Relaxed structures from a DFT study of interstitial O near the interface of SiO2 on Si3N4

They can include metastable forms and reference structures, such as a clean host or a free molecule. Learned potentials proposed many of the starting structures, and made any amorphous part.

A periodic cell (H11N81O76Si97, charge +1, net moment 1 μB), relaxed in HSE06:
265
Lattice="11.3 0 0 0 11.3 0 0.0291 0.0511 25.4063" pbc="T T T"
O 8.433 8.79 0.005
O 6.332 10.103 0.155
Si 6.887 8.583 0.27
Si 3.229 9.694 0.311
O 10.506 10.555 0.327
O 8.991 5.892 0.402
N 1.814 6.45 0.354
N 10.737 7.839 0.454
Si 9.659 2.214 0.686
O 4.998 5.906 0.83
N 4.211 8.341 0.844
N 1.686 9.237 0.873
O 11.087 2.937 0.964
Si 1.158 2.008 1.065
Si 6.121 4.775 1.092
N 3.794 11.114 1.083
N 8.308 3.043 1.254
Si 3.486 3.806 1.332
Si 5.518 10.869 1.278
Si 10.032 6.588 1.419
N 6.265 1.005 1.602
O 2.558 2.522 1.692
N 5.095 3.487 1.736
N 9.282 0.84 1.86
N 6.656 7.935 1.875
Si 10.64 11.089 1.873
Si 7.775 1.55 2.044
N 11.229 5.495 2.009
Si 1.554 6.118 1.972
N 0.666 0.872 2.224
N 2.731 4.941 2.347
N 7.128 5.236 2.441
Si 5.054 8.386 2.402
Si 1.321 9.162 2.563
Si 5.526 2.122 2.713
Si 8.047 3.836 2.75
N 5.219 10.03 2.809
H 10.288 9.029 2.938
N 11 9.746 2.865
Si 3.771 10.996 2.867
Si 7.427 6.868 2.959
N 9.176 7.04 2.953
N 1.511 7.521 3.088
N 7.097 2.502 3.386
Si 11 4.607 3.45
H 3.722 6.809 3.51
N 2.393 10.167 3.472
N 4.315 1.238 3.627
N 9.483 3.86 3.709
N 4.486 7.432 3.733
Si 0.702 1.682 3.828
N 0.883 3.413 3.756
H 9.698 1.401 3.858
Si 2.397 4.219 3.855
N 10.467 1.299 4.502
Si 9.73 6.71 4.577
N 6.921 7.169 4.643
N 2.469 5.642 4.743
N 11.217 5.965 4.66
Si 1.406 6.899 4.733
N 1.954 1.113 4.879
N 3.437 3.49 4.997
Si 3.512 1.83 5.086
Si 1.922 10.68 5.057
H 7.352 2.401 5.171
Si 5.304 7.105 5.211
N 8.594 5.484 5.325
Si 9.051 3.838 5.398
N 0.396 10.367 5.701
Si 10.367 0.256 5.801
N 7.97 2.675 5.945
N 9.333 7.725 5.912
H 5.623 10.743 5.918
Si 3.328 4.937 5.982
N 4.899 5.587 6.084
Si 7.858 6.804 6.052
N 1.915 7.665 6.218
N 3.111 10.089 6.156
H 10.929 4.838 6.264
N 9.014 10.615 6.279
N 5.149 8.235 6.548
N 10.199 4.211 6.598
N 4.15 1.465 6.657
Si 4.432 11.048 6.711
Si 3.426 8.5 6.797
Si 9.415 9.047 6.945
N 10.832 0.831 7.314
N 2.301 5.122 7.39
Si 0.484 10.652 7.407
Si 7.405 2.42 7.541
Si 5.776 5.175 7.524
N 7.017 6.469 7.478
Si 1.884 6.768 7.744
N 7.771 9.091 7.744
Si 8.068 10.831 7.726
N 6.838 0.753 7.801
N 5.971 3.411 7.764
Si 6.376 8.085 7.903
N 10.873 9.299 7.973
Si 4.523 2.404 8.135
N 1.725 0.253 8.246
N 0.548 3.174 8.291
Si 10.222 3.788 8.268
N 3.238 7.644 8.308
N 4.435 10.505 8.354
Si 0.539 1.493 8.481
N 8.888 2.704 8.463
Si 1.946 4.061 8.679
N 4.885 5.476 8.925
N 0.644 6.975 8.941
Si 5.759 0.101 9.032
N 3.172 2.998 9.02
N 8.883 11.155 9.186
Si 0.383 8.637 9.313
Si 2.928 10.845 9.26
N 10.205 4.914 9.546
Si 4.327 6.987 9.476
N 5.673 8.073 9.51
N 4.92 1.437 9.556
Si 9.344 1.47 9.58
H 5.194 4.89 9.691
N 1.891 9.555 9.857
N 10.998 1.286 9.982
H 9.309 5.083 9.981
N 1.701 4.864 10.187
Si 0.248 5.787 10.197
N 6.515 10.534 10.24
N 3.748 0.815 10.272
Si 3.116 2.354 10.703
Si 8.036 11.163 10.674
N 8.329 1.584 10.937
H 8.859 7.253 10.924
N 11.01 8.807 10.872
Si 5.893 9.088 10.889
N 3.845 6.545 11.062
O 1.694 2.025 11.399
Si 2.916 5.098 11.388
Si 1.26 9.365 11.448
Si 0.379 1.086 11.521
N 3.729 3.599 11.738
Si 10.013 7.689 11.726
N 11.159 6.359 11.798
N 4.483 9.189 11.918
O 7.049 8.751 11.995
N 0.973 10.864 12.191
Si 3.755 7.684 12.35
N 8.646 10.823 12.259
N 2.046 8.132 12.428
Si 8.896 1.256 12.506
N 10.544 1.717 12.678
O 2.191 5.52 12.788
Si 1.124 6.732 12.924
O 5.621 4.764 13.016
Si 7.4 9.986 13.041
N 6.05 11.107 13.028
Si 4.488 3.613 13.319
N 9.602 8.258 13.29
Si 4.585 10.277 13.313
H 10.186 9.047 13.547
O 3.234 11.149 13.515
O 7.881 1.756 13.666
O 5.257 2.256 13.669
N 4.644 7.089 13.778
Si 1.651 10.873 13.765
O 7.459 6.798 13.907
Si 6.392 1.187 13.986
Si 6.011 6.016 13.96
Si 11.281 2.012 14.179
O 1.033 3.225 14.266
O 0.759 6.999 14.487
Si 8.417 7.993 14.512
O 0.862 0.708 14.552
O 3.5 3.829 14.632
O 1.367 9.561 14.646
N 7.555 9.486 14.679
N 4.834 9.59 14.899
O 10.139 2.21 15.273
Si 4.469 7.973 15.255
Si 2.156 3.368 15.447
O 6.19 5.244 15.379
Si 1.446 8.15 15.424
O 6.342 0.558 15.489
Si 6.261 10.222 15.659
O 2.967 7.753 15.767
O 9.14 7.795 15.937
O 2.357 1.932 16.234
O 5.531 7.452 16.385
O 1.484 4.422 16.526
Si 6.286 6.051 16.768
Si 10.196 2.011 16.866
O 10.441 5.809 16.867
O 0.767 8.328 16.869
O 8.725 1.532 17.246
Si 9.276 6.855 17.244
O 0.064 0.989 17.279
O 6.144 10 17.27
Si 1.67 0.943 17.377
O 7.774 6.234 17.375
Si 0.155 4.698 17.453
O 1.957 10.621 17.49
O 10.547 3.382 17.603
O 5.464 5.166 17.796
Si 1.199 9.302 18.105
O 4.691 2.807 18.379
Si 7.948 1.802 18.62
O 7.272 3.274 18.637
O 2.262 1.615 18.726
O 9.661 7.581 18.653
Si 5.817 10.786 18.657
O 4.36 0.174 18.788
O 6.804 0.724 18.788
Si 5.795 3.93 18.762
O 11.091 9.762 18.769
O 0.529 5.138 18.945
Si 3.824 1.666 19.134
O 2.067 8.411 19.182
Si 9.974 8.895 19.56
O 9.023 1.512 19.782
O 8.555 9.611 19.819
O 6.022 9.84 19.965
O 5.712 4.622 20.213
O 3.822 6.584 20.221
Si 0.709 4.993 20.535
Si 2.484 7.487 20.469
O 3.91 2.141 20.674
O 1.804 3.822 20.748
Si 7.354 9.848 20.893
O 1.305 6.457 20.951
Si 4.811 5.625 21.097
O 10.608 8.766 21.062
Si 8.94 0.99 21.306
O 10.634 4.56 21.342
Si 3.11 3.258 21.514
O 7.642 11.321 21.559
O 10.213 0.067 21.678
O 2.859 8.479 21.709
O 3.951 4.566 21.981
O 5.774 6.532 22.004
O 7.26 8.701 22.039
O 8.938 2.407 22.101
Si 10.826 9.957 22.162
O 1.099 10.267 22.425
Si 10.032 3.547 22.492
O 2.654 2.454 22.817
Si 6.808 7.385 22.887
O 11.274 2.67 23.018
Si 2.178 9.197 22.969
O 8.086 6.461 23.295
O 10.118 9.416 23.512
Si 1.401 2.92 23.683
O 9.342 4.313 23.751
O 1.45 4.597 23.776
O 1.278 8.118 23.794
O 3.69 6.525 24.029
O 3.229 9.784 24.073
N 6.129 7.746 24.428
Si 8.329 5.35 24.458
Si 2.553 5.477 24.585
H 9.594 1.737 24.736
O 1.499 1.867 24.917
O 6.92 4.749 25.043
Si 9.967 9.229 25.095
O 3.371 4.215 25.194
Si 4.714 7.14 25.156
Si 1.088 7.959 25.38

A periodic cell (H11N81O75Si97), relaxed in r2SCAN:
264
Lattice="11.3 0 0 0 11.3 0 0.0291 0.0511 25.4063" pbc="T T T"
O 6.314 10.119 0.145
N 1.796 6.447 0.349
Si 6.874 8.596 0.263
Si 3.215 9.708 0.311
O 10.501 10.564 0.323
O 8.979 5.898 0.387
N 10.722 7.838 0.429
Si 9.63 2.232 0.684
O 4.983 5.911 0.814
N 4.188 8.348 0.832
O 11.082 2.928 0.929
N 1.671 9.243 0.865
Si 1.15 1.994 1.054
Si 6.116 4.789 1.1
N 3.781 11.13 1.077
N 8.301 3.078 1.284
Si 3.473 3.808 1.332
Si 5.513 10.892 1.28
Si 10.01 6.598 1.419
N 6.261 1.026 1.61
O 2.553 2.514 1.671
N 5.083 3.498 1.737
N 9.259 0.846 1.83
N 6.634 7.944 1.853
Si 10.616 11.101 1.883
N 11.203 5.482 2.002
Si 1.526 6.108 1.97
Si 7.771 1.576 2.07
N 0.665 0.864 2.214
N 2.713 4.939 2.35
N 7.111 5.263 2.445
Si 5.036 8.396 2.396
Si 1.302 9.161 2.562
Si 5.516 2.139 2.727
Si 8.04 3.87 2.799
N 5.208 10.041 2.802
N 9.163 7.091 2.916
N 10.982 9.745 2.856
Si 3.759 11.005 2.869
Si 7.407 6.903 2.976
H 10.268 9.029 2.954
N 1.487 7.517 3.085
N 7.076 2.525 3.408
Si 10.981 4.585 3.455
H 3.639 6.866 3.502
N 2.384 10.163 3.469
N 4.303 1.246 3.635
N 0.881 3.399 3.748
N 9.492 3.808 3.735
N 4.428 7.455 3.719
Si 0.701 1.67 3.827
Si 2.385 4.218 3.866
H 9.691 1.749 4.094
N 10.471 1.237 4.473
N 11.181 5.96 4.645
Si 9.676 6.684 4.551
N 6.854 7.349 4.615
Si 1.361 6.891 4.741
N 2.434 5.638 4.76
N 1.953 1.105 4.886
N 3.433 3.491 5.007
Si 3.508 1.831 5.109
N 8.454 5.524 5.11
Si 1.918 10.672 5.059
H 7.319 2.498 5.211
Si 5.274 7.161 5.19
Si 9.012 3.981 5.45
N 0.386 10.357 5.692
Si 10.352 0.246 5.8
N 9.31 7.71 5.897
H 5.623 10.753 5.928
N 7.96 2.748 5.973
Si 3.322 4.944 5.987
Si 7.809 6.79 5.963
N 4.89 5.606 6.066
N 1.884 7.66 6.234
N 3.11 10.081 6.158
H 10.884 4.892 6.335
N 9.004 10.609 6.293
N 10.177 4.228 6.63
N 5.12 8.243 6.573
N 4.141 1.462 6.687
Si 4.431 11.042 6.724
Si 3.405 8.492 6.812
Si 9.389 9.018 6.933
N 10.832 0.817 7.319
N 2.313 5.121 7.417
N 7.017 6.461 7.44
Si 0.475 10.632 7.402
Si 5.774 5.173 7.502
Si 7.413 2.429 7.56
N 6.85 0.754 7.84
N 5.955 3.403 7.794
Si 1.864 6.76 7.759
N 7.767 9.089 7.777
Si 8.078 10.826 7.751
Si 6.379 8.069 7.898
N 10.867 9.279 7.974
N 1.739 0.228 8.222
Si 4.506 2.399 8.195
Si 10.232 3.773 8.239
N 0.567 3.164 8.288
N 3.217 7.637 8.329
Si 0.576 1.493 8.443
N 4.443 10.5 8.373
N 8.904 2.681 8.479
Si 1.938 4.046 8.691
N 4.881 5.471 8.912
N 0.632 6.962 8.975
Si 5.761 0.104 9.059
N 3.134 2.966 9.073
N 8.928 11.149 9.202
Si 0.373 8.633 9.325
Si 2.927 10.828 9.259
Si 4.318 6.97 9.481
N 5.674 8.054 9.521
N 4.906 1.423 9.616
Si 9.402 1.465 9.588
N 10.207 4.863 9.573
H 5.199 4.877 9.669
N 1.894 9.541 9.853
N 11.075 1.306 9.981
H 9.295 5.038 9.974
N 1.669 4.824 10.225
Si 0.222 5.761 10.213
N 3.704 0.79 10.322
N 6.546 10.533 10.257
Si 8.079 11.161 10.682
Si 2.877 2.261 10.757
H 8.872 7.284 10.904
N 11.019 8.839 10.9
Si 5.915 9.079 10.885
N 8.396 1.582 10.959
N 3.834 6.505 11.075
Si 2.882 5.059 11.421
Si 1.283 9.391 11.447
Si 0.596 1.204 11.461
Si 10.019 7.704 11.725
N 3.572 3.496 11.821
N 11.148 6.363 11.812
N 4.499 9.186 11.924
O 7.068 8.742 12.005
N 1.097 10.924 12.175
Si 3.756 7.677 12.342
N 8.708 10.805 12.267
N 2.05 8.135 12.428
Si 9.006 1.241 12.501
N 10.667 1.753 12.648
O 2.175 5.52 12.824
Si 1.117 6.743 12.928
O 5.569 4.75 12.968
Si 7.446 9.979 13.039
N 6.098 11.105 13.032
Si 4.476 3.565 13.324
N 9.606 8.239 13.302
Si 4.623 10.287 13.309
H 10.182 9.033 13.568
O 3.301 11.205 13.559
O 7.979 1.719 13.682
O 5.336 2.261 13.678
N 4.643 7.078 13.775
Si 1.715 10.893 13.773
Si 5.996 5.988 13.93
O 7.452 6.771 13.895
Si 6.467 1.182 13.985
Si 0.048 2.016 14.172
O 1.136 3.203 14.243
O 0.76 7.015 14.497
Si 8.414 7.965 14.509
O 0.886 0.69 14.584
O 1.437 9.568 14.645
O 3.568 3.813 14.691
N 7.577 9.471 14.683
N 4.856 9.584 14.898
Si 4.489 7.966 15.249
O 10.214 2.268 15.27
O 6.188 5.205 15.348
Si 1.474 8.154 15.425
O 6.389 0.551 15.495
Si 2.208 3.355 15.47
Si 6.285 10.212 15.657
O 2.991 7.743 15.79
O 9.138 7.766 15.937
O 2.388 1.913 16.257
O 5.565 7.433 16.367
O 1.506 4.405 16.535
Si 6.297 6.017 16.738
Si 10.224 2.02 16.86
O 10.456 5.78 16.852
O 0.768 8.324 16.861
O 8.735 1.557 17.202
Si 9.284 6.821 17.237
O 0.068 0.968 17.273
O 6.153 9.979 17.269
Si 1.675 0.925 17.386
O 7.788 6.176 17.359
Si 0.179 4.691 17.465
O 1.969 10.605 17.497
O 10.585 3.366 17.65
O 5.456 5.154 17.772
Si 1.196 9.29 18.105
O 4.681 2.799 18.364
Si 7.956 1.801 18.585
O 7.27 3.27 18.617
O 9.669 7.552 18.647
Si 5.82 10.78 18.646
O 2.25 1.6 18.746
Si 5.788 3.923 18.748
O 4.361 0.17 18.777
O 6.812 0.72 18.752
O 11.083 9.755 18.758
O 0.551 5.174 18.946
Si 3.821 1.66 19.134
O 2.057 8.398 19.187
Si 9.973 8.876 19.551
O 9.038 1.5 19.741
O 8.55 9.595 19.794
O 6.019 9.843 19.961
O 5.708 4.616 20.2
O 3.815 6.568 20.206
Si 0.718 4.998 20.541
Si 2.487 7.482 20.48
O 3.925 2.14 20.672
O 1.817 3.823 20.729
Si 7.359 9.844 20.882
O 1.31 6.458 20.982
Si 4.811 5.621 21.093
O 10.606 8.75 21.054
Si 8.953 0.99 21.274
O 10.637 4.56 21.329
Si 3.115 3.255 21.513
O 7.65 11.325 21.529
O 10.226 0.063 21.637
O 2.882 8.479 21.708
O 3.957 4.561 21.985
O 5.772 6.543 21.984
O 7.269 8.703 22.032
O 8.938 2.41 22.062
Si 10.831 9.954 22.15
O 1.107 10.263 22.394
Si 10.029 3.545 22.485
O 2.648 2.445 22.806
Si 6.803 7.39 22.888
O 11.271 2.658 22.998
Si 2.184 9.198 22.966
O 8.079 6.46 23.282
O 10.117 9.433 23.5
Si 1.394 2.911 23.68
O 9.331 4.311 23.735
O 1.44 4.593 23.755
O 1.277 8.118 23.781
O 3.674 6.528 24.012
O 3.225 9.803 24.065
N 6.11 7.761 24.413
Si 8.317 5.349 24.455
Si 2.537 5.48 24.579
H 9.535 1.784 24.724
O 1.496 1.845 24.901
O 6.902 4.753 25.032
Si 4.696 7.148 25.148
Si 9.959 9.24 25.091
O 3.354 4.216 25.189
Si 1.075 7.962 25.374
O 8.445 8.851 25.371
